Relaxed point defects in LuTa3O9 (P21/m)

Each is one defect in a periodic cell, named by the atoms that it adds and removes. Nearby atoms may have rearranged, and its site needn't be the most stable one. Unless it was free, the lattice is the bulk crystal's, which may come from another functional.

Ta in place of one O atom (Lu8O71Ta25, charge -2, atomic moments summing to 0.7 μB), loosely relaxed in r2SCAN:
104
Lattice="-0.3617 7.4065 8.2106 0.3617 7.4065 -8.2106 -10.3833 7.4065 0.0001" pbc="T T T"
O -8.327 14.375 -7.224
O -0.478 7.895 -6.505
O -5.676 10.61 -6.452
Ta -2.224 7.353 -5.785
Ta -2.223 11.191 -5.793
O -2.779 9.265 -5.679
Ta -7.387 11.176 -5.704
Ta -7.282 14.761 -5.731
O -6.622 12.952 -5.343
Lu -9.958 16.673 -4.94
Lu -4.861 9.265 -4.74
O -3.634 7.07 -4.394
O -8.862 11.468 -4.371
O -3.646 11.451 -4.403
O -8.845 14.598 -4.399
O -1.08 7.871 -3.854
O -1.115 10.736 -3.926
O -6.335 10.757 -3.853
O -6.322 15.177 -3.884
Lu 0.038 5.623 -3.543
Lu -5.229 12.966 -3.505
O -3.65 9.258 -2.911
O -8.54 9.258 -2.843
O -2.011 5.617 -2.574
Ta -2.624 7.603 -2.557
Ta -2.603 10.901 -2.577
O -7.213 12.923 -2.569
O -2.009 12.904 -2.563
Ta -7.934 15.271 -2.602
Ta -7.936 18.033 -2.602
Ta -7.768 11.109 -2.476
O -9.719 18.641 -1.854
O -4.358 6.917 -1.774
Ta -0.335 9.17 -1.838
O -4.335 11.595 -1.778
O -9.544 11.671 -1.79
O -4.363 14.313 -1.793
O -9.703 14.614 -1.842
O -1.627 3.267 -0.976
O -6.893 15.219 -0.993
O -6.893 18.103 -0.999
O -1.698 7.801 -0.875
O -6.831 7.863 -0.941
O -6.817 10.66 -0.945
O -1.661 10.66 -0.908
O -9.757 9.255 -0.2
O -4.548 9.257 -0.162
O -4.636 16.665 -0.195
Ta -5.122 11.114 -0.055
Ta -5.292 14.831 -0.072
Ta -5.291 18.5 -0.073
Ta -10.316 7.406 -0.032
Ta -5.141 7.402 -0.049
Ta -10.314 11.104 -0.034
O -9.731 16.671 -0.015
Ta -0.015 11.157 0.144
O -0.547 5.517 0.205
O -5.717 5.568 0.216
Ta -0.022 7.347 0.164
O -5.701 12.948 0.218
O -0.542 12.987 0.2
O -3.55 4.138 0.925
O -3.539 14.388 0.94
O -3.486 6.964 1.002
O -8.686 11.542 0.985
O -3.468 11.56 0.993
O -8.68 14.302 0.993
O -8.685 19.031 0.984
O -0.846 3.216 1.696
O -5.944 7.914 1.788
O -5.938 10.607 1.785
O -6.03 15.313 1.763
O -0.801 7.921 1.87
O -0.8 10.611 1.854
Ta -2.565 7.346 2.538
O -8.259 9.258 2.453
Ta -7.638 11.162 2.477
Ta -2.557 11.196 2.54
Ta -7.745 14.752 2.512
O -3.104 9.27 2.592
O -8.349 16.666 2.563
O -1.793 5.55 2.862
O -6.985 12.97 2.87
O -1.785 12.994 2.882
Lu -5.141 9.259 3.6
Lu -10.336 16.665 3.672
O -9.207 11.315 3.814
O -9.223 14.454 3.843
O -4.018 7.062 3.855
O -4.017 11.466 3.852
O -6.687 10.739 4.328
O -1.498 7.726 4.412
O -1.496 10.799 4.406
O -6.696 15.168 4.36
Lu -0.335 5.473 4.655
Lu -5.595 12.959 4.706
O -3.658 9.26 5.37
O -7.573 13 5.644
Ta -2.959 7.414 5.747
Ta -2.964 11.099 5.743
Ta -8.137 14.808 5.735
O -4.727 11.612 6.413
O -9.91 14.24 6.423
O -1.992 7.839 7.246

Ta in place of one Lu atom (Lu7O72Ta25, charge +1, atomic moments summing to 0.8 μB), loosely relaxed in r2SCAN:
104
Lattice="-0.3617 7.4065 8.2106 0.3617 7.4065 -8.2106 -10.3833 7.4065 0.0001" pbc="T T T"
O -8.34 14.361 -7.272
O -5.663 10.623 -6.43
O -0.387 7.963 -6.343
Ta -2.173 7.377 -5.723
O -2.832 9.258 -5.68
Ta -2.173 11.14 -5.723
Ta -7.404 11.17 -5.737
Ta -7.408 14.767 -5.739
O -6.706 12.981 -5.339
Lu -4.835 9.258 -4.657
Ta -10.02 16.664 -4.694
O -3.638 7.066 -4.378
O -8.878 11.448 -4.385
O -3.639 11.451 -4.377
O -8.962 14.583 -4.414
O -1.101 7.857 -3.85
O -1.101 10.659 -3.851
O -6.347 10.793 -3.835
O -6.399 15.184 -3.849
Lu -0.005 5.555 -3.571
Lu -5.216 12.968 -3.57
O -8.562 9.258 -2.869
O -3.385 9.258 -2.879
O -8.715 16.664 -2.931
O -2.035 5.575 -2.589
O -2.035 12.942 -2.588
O -7.301 12.989 -2.608
Ta -2.634 7.476 -2.5
Ta -2.634 11.041 -2.5
Ta -7.832 11.052 -2.503
Ta -7.864 14.895 -2.495
O -4.354 6.918 -1.782
O -9.571 11.604 -1.778
O -4.354 11.599 -1.782
O -9.584 14.302 -1.78
O -4.373 14.3 -1.787
O -9.584 19.027 -1.78
O -6.857 7.828 -0.988
O -1.683 7.846 -0.968
O -6.857 10.688 -0.988
O -1.683 10.671 -0.969
O -6.869 15.263 -0.997
O -6.868 18.065 -0.998
O -1.681 3.278 -0.948
O -9.845 9.258 -0.189
O -4.644 9.258 -0.184
O -9.844 16.665 -0.169
O -4.653 16.664 -0.2
Ta -5.192 3.706 -0.001
Ta -5.191 7.405 -0.003
Ta -0.021 7.403 -0.002
Ta -10.371 11.116 -0.011
Ta -5.191 11.111 -0.003
Ta -0.021 11.114 -0.002
Ta -5.192 14.81 -0.001
O -0.58 5.543 0.231
O -5.761 5.554 0.187
O -5.761 12.962 0.187
O -0.58 12.973 0.231
O -8.703 11.561 0.94
O -3.516 4.121 0.974
O -3.542 6.963 0.983
O -3.543 11.554 0.983
O -8.72 14.374 0.951
O -3.516 14.395 0.974
O -8.72 18.955 0.952
O -6.055 7.929 1.777
O -0.834 7.9 1.79
O -6.055 10.587 1.777
O -0.834 10.616 1.79
O -6.025 15.3 1.781
O -0.75 3.147 1.867
Ta -2.561 7.338 2.498
O -8.499 9.258 2.544
Ta -7.769 11.156 2.472
Ta -2.562 11.179 2.498
Ta -7.766 14.753 2.473
O -3.137 9.258 2.579
O -8.336 16.665 2.569
O -1.822 5.535 2.874
O -7.068 12.942 2.872
O -1.822 12.982 2.874
Lu -5.177 9.258 3.577
Lu -10.386 16.664 3.557
O -4.051 7.07 3.84
O -9.323 11.34 3.797
O -4.051 11.448 3.839
O -9.24 14.475 3.825
O -1.527 7.739 4.384
O -6.761 10.74 4.361
O -1.527 10.778 4.383
O -6.708 15.131 4.375
Lu -0.368 5.556 4.64
Lu -5.578 12.958 4.64
O -3.72 9.259 5.361
O -7.662 12.933 5.603
Ta -2.997 7.459 5.729
Ta -8.226 11.028 5.716
Ta -2.997 11.058 5.729
Ta -8.193 14.871 5.707
O -4.735 11.624 6.423
O -9.932 14.319 6.433
O -2.043 7.832 7.263
Ta -10.733 14.808 8.199

One interstitial Zr atom (Lu8O72Ta24Zr, charge +4), loosely relaxed in r2SCAN:
105
Lattice="-0.3617 7.4065 8.2106 0.3617 7.4065 -8.2106 -10.3833 7.4065 0.0001" pbc="T T T"
O -0.441 7.91 -6.453
O -5.624 10.585 -6.437
Ta -7.347 11.11 -5.756
Ta -2.187 7.344 -5.741
Ta -2.187 11.17 -5.741
O -2.737 9.257 -5.649
Ta -7.39 14.587 -5.557
O -6.566 12.903 -5.351
Lu -10.01 16.662 -4.667
Lu -4.767 9.257 -4.618
O -3.639 7.084 -4.378
O -3.639 11.429 -4.377
O -8.834 11.457 -4.381
O -8.902 14.44 -4.364
O -6.364 15.145 -3.871
O -1.127 7.74 -3.828
O -6.332 10.755 -3.845
O -1.127 10.772 -3.829
Lu -0.036 5.533 -3.554
Lu -5.144 12.938 -3.549
O -8.528 9.257 -2.866
O -8.534 16.663 -2.894
O -3.337 9.256 -2.827
O -2.061 5.544 -2.554
Ta -7.839 11.095 -2.584
O -7.208 12.971 -2.573
O -2.061 12.969 -2.554
Ta -2.566 7.477 -2.508
Ta -2.565 11.037 -2.508
Ta -7.837 14.877 -2.43
O -4.35 6.91 -1.805
O -9.552 11.609 -1.789
O -4.35 11.604 -1.805
O -9.547 14.31 -1.758
O -4.361 14.309 -1.787
O -9.546 19.016 -1.757
O -1.623 3.21 -0.981
O -6.915 7.868 -0.964
O -6.915 10.646 -0.965
O -1.634 10.681 -0.95
O -1.635 7.832 -0.95
O -6.854 15.268 -0.947
O -6.853 18.058 -0.947
O -9.599 9.257 -0.196
O -4.807 9.257 -0.174
O -9.74 16.663 -0.175
O -4.606 16.662 -0.211
Ta -5.081 7.311 -0.053
Ta -5.081 11.2 -0.053
Ta -5.16 3.687 -0.005
Ta -0.042 3.77 -0.008
Ta -0.043 14.742 -0.008
Ta -5.162 14.822 -0.006
Ta -10.358 14.853 0.032
Ta -10.357 18.472 0.032
O -5.776 5.547 0.175
O -0.512 5.55 0.226
O -5.776 12.965 0.174
O -0.511 12.963 0.226
Zr -7.644 9.259 0.454
O -3.505 4.161 0.949
O -3.504 14.352 0.948
O -3.522 6.969 0.983
O -8.638 7.175 0.962
O -8.639 11.34 0.961
O -3.522 11.543 0.983
O -8.694 14.326 0.98
O -8.694 19 0.98
O -6.185 7.957 1.657
O -6.184 10.555 1.655
O -0.803 3.196 1.757
O -0.805 7.913 1.791
O -0.805 10.6 1.79
O -5.985 15.333 1.773
Ta -2.534 7.352 2.522
O -8.316 9.255 2.519
Ta -2.534 11.161 2.522
Ta -7.709 14.809 2.454
O -8.355 16.663 2.536
O -3.138 9.256 2.561
Ta -7.752 11.329 2.649
O -1.813 5.553 2.859
O -6.928 13.014 2.859
O -1.814 12.96 2.859
Lu -5.18 9.255 3.552
Lu -10.371 16.664 3.594
O -4.037 7.08 3.828
O -4.036 11.431 3.829
O -9.261 11.48 3.846
O -9.196 14.463 3.83
O -6.726 10.776 4.338
O -1.518 7.741 4.374
O -1.52 10.771 4.374
O -6.693 15.164 4.365
Lu -0.396 5.573 4.657
Lu -5.503 12.982 4.661
O -3.737 9.256 5.342
O -7.569 12.949 5.637
Ta -8.2 14.826 5.626
Ta -2.999 7.476 5.728
Ta -3 11.037 5.728
Ta -8.198 11.042 5.781
O -4.723 11.611 6.424
O -9.913 14.311 6.422
O -1.985 7.897 7.229
